Relaxed surfaces of ScCd2 (Cmcm)

Miller indices refer to the conventional cell with roughly a = 3.2 Å, b = 16.2 Å, c = 4.9 Å. A slab's termination, or an adsorbate's site, needn't be the most stable one. Unless it was free, the lattice is the bulk crystal's, which may come from another functional.

A (010) slab with Cd4 beyond the crystal's formula (Cd20Sc8), relaxed in r2SCAN:
28
Lattice="3.3482 0 0 0 10.1384 0 0 0 30.8292" pbc="T T F"
Cd 0 3.779 7.638
Cd 0 8.848 7.638
Cd 1.674 1.248 8.075
Cd 1.674 6.317 8.075
Sc 1.674 3.787 10.107
Sc 1.674 8.856 10.107
Cd 0 1.255 10.651
Cd 0 6.324 10.651
Cd 0 3.798 12.608
Cd 0 8.867 12.608
Sc 1.674 1.266 13.132
Sc 1.674 6.336 13.132
Cd 1.674 3.8 15.092
Cd 1.674 8.869 15.092
Cd 0 1.264 15.737
Cd 0 6.333 15.737
Sc 0 3.798 17.698
Sc 0 8.867 17.698
Cd 1.674 1.266 18.221
Cd 1.674 6.335 18.221
Cd 1.674 3.809 20.178
Cd 1.674 8.878 20.178
Sc 0 1.277 20.722
Sc 0 6.347 20.722
Cd 0 3.816 22.754
Cd 0 8.886 22.754
Cd 1.674 1.286 23.192
Cd 1.674 6.355 23.192

A (010) slab with Cd10 beyond the crystal's formula (Cd42Sc16), relaxed in r2SCAN:
58
Lattice="3.3482 0 0 0 20.2768 0 0 0 35.818" pbc="T T F"
Cd 0 19.813 7.848
Cd 1.674 18.887 10.037
Cd 1.674 3.794 10.126
Cd 1.674 8.833 10.136
Cd 1.674 13.863 10.106
Cd 0 1.269 10.587
Cd 0 6.316 10.574
Cd 0 11.36 10.569
Cd 0 16.399 10.577
Sc 0 3.781 12.601
Sc 0 8.852 12.607
Sc 0 13.927 12.577
Sc 0 18.985 12.563
Cd 1.674 11.398 13.145
Cd 1.674 1.25 13.152
Cd 1.674 6.321 13.151
Cd 1.674 16.457 13.165
Cd 1.674 3.792 15.098
Cd 1.674 8.865 15.105
Cd 1.674 13.936 15.086
Cd 1.674 18.998 15.074
Sc 0 1.263 15.629
Sc 0 6.332 15.633
Sc 0 11.406 15.629
Sc 0 16.472 15.64
Cd 0 3.803 17.58
Cd 0 8.873 17.582
Cd 0 13.941 17.576
Cd 0 19.014 17.572
Cd 1.674 1.271 18.238
Cd 1.674 6.338 18.246
Cd 1.674 11.41 18.242
Cd 1.674 16.478 18.236
Sc 1.674 3.812 20.189
Sc 1.674 8.88 20.178
Sc 1.674 13.945 20.189
Sc 1.674 19.02 20.185
Cd 0 1.283 20.72
Cd 0 6.353 20.744
Cd 0 11.415 20.732
Cd 0 16.486 20.713
Cd 0 3.824 22.666
Cd 0 8.894 22.653
Cd 0 13.954 22.673
Cd 0 19.03 22.667
Sc 1.674 1.294 23.217
Sc 1.674 11.424 23.241
Sc 1.674 16.499 23.211
Sc 1.674 6.366 23.255
Cd 1.674 3.806 25.231
Cd 1.674 8.952 25.241
Cd 1.674 13.992 25.249
Cd 1.674 19.035 25.244
Cd 0 1.28 25.692
Cd 0 11.488 25.712
Cd 0 16.518 25.682
Cd 0 6.464 25.781
Cd 1.674 5.538 27.97

A (010) slab with Sc beyond the crystal's formula (Cd18Sc10, net moment 1.1 μB), relaxed in r2SCAN:
28
Lattice="3.3482 0 0 0 10.1384 0 0 0 30.8292" pbc="T T F"
Cd 0 3.763 7.605
Cd 0 8.969 7.619
Sc 1.674 6.383 7.99
Cd 1.674 1.287 8.11
Sc 1.674 3.825 10.111
Sc 1.674 8.842 10.131
Cd 0 1.265 10.638
Cd 0 6.331 10.604
Cd 0 3.81 12.614
Cd 0 8.871 12.634
Sc 1.674 1.274 13.126
Sc 1.674 6.336 13.11
Cd 1.674 3.802 15.094
Cd 1.674 8.868 15.113
Cd 0 1.262 15.735
Cd 0 6.334 15.716
Sc 0 3.79 17.703
Sc 0 8.866 17.719
Cd 1.674 1.254 18.215
Cd 1.674 6.332 18.195
Cd 1.674 3.799 20.191
Cd 1.674 8.871 20.225
Sc 0 1.239 20.719
Sc 0 6.361 20.698
Cd 0 3.777 22.72
Sc 0 8.82 22.84
Cd 1.674 1.301 23.224
Cd 1.674 6.233 23.211

A (010) slab with Sc4 beyond the crystal's formula (Cd16Sc12, net moment 2.3 μB), relaxed in r2SCAN:
28
Lattice="3.3482 0 0 0 10.1384 0 0 0 30.8292" pbc="T T F"
Cd 0 3.799 7.693
Cd 0 8.868 7.676
Sc 1.674 1.259 7.966
Sc 1.674 6.338 7.966
Sc 1.674 3.799 10.175
Sc 1.674 8.868 10.162
Cd 0 1.26 10.57
Cd 0 6.338 10.572
Cd 0 3.8 12.66
Cd 0 8.868 12.652
Sc 1.674 1.266 13.088
Sc 1.674 6.333 13.091
Cd 1.674 3.799 15.128
Cd 1.674 8.869 15.124
Cd 0 1.265 15.701
Cd 0 6.334 15.706
Sc 0 3.798 17.741
Sc 0 8.87 17.739
Cd 1.674 1.264 18.169
Cd 1.674 6.335 18.177
Cd 1.674 3.804 20.259
Cd 1.674 8.864 20.257
Sc 0 1.265 20.654
Sc 0 6.334 20.667
Sc 0 3.805 22.864
Sc 0 8.865 22.863
Cd 1.674 1.265 23.137
Cd 1.674 6.335 23.153
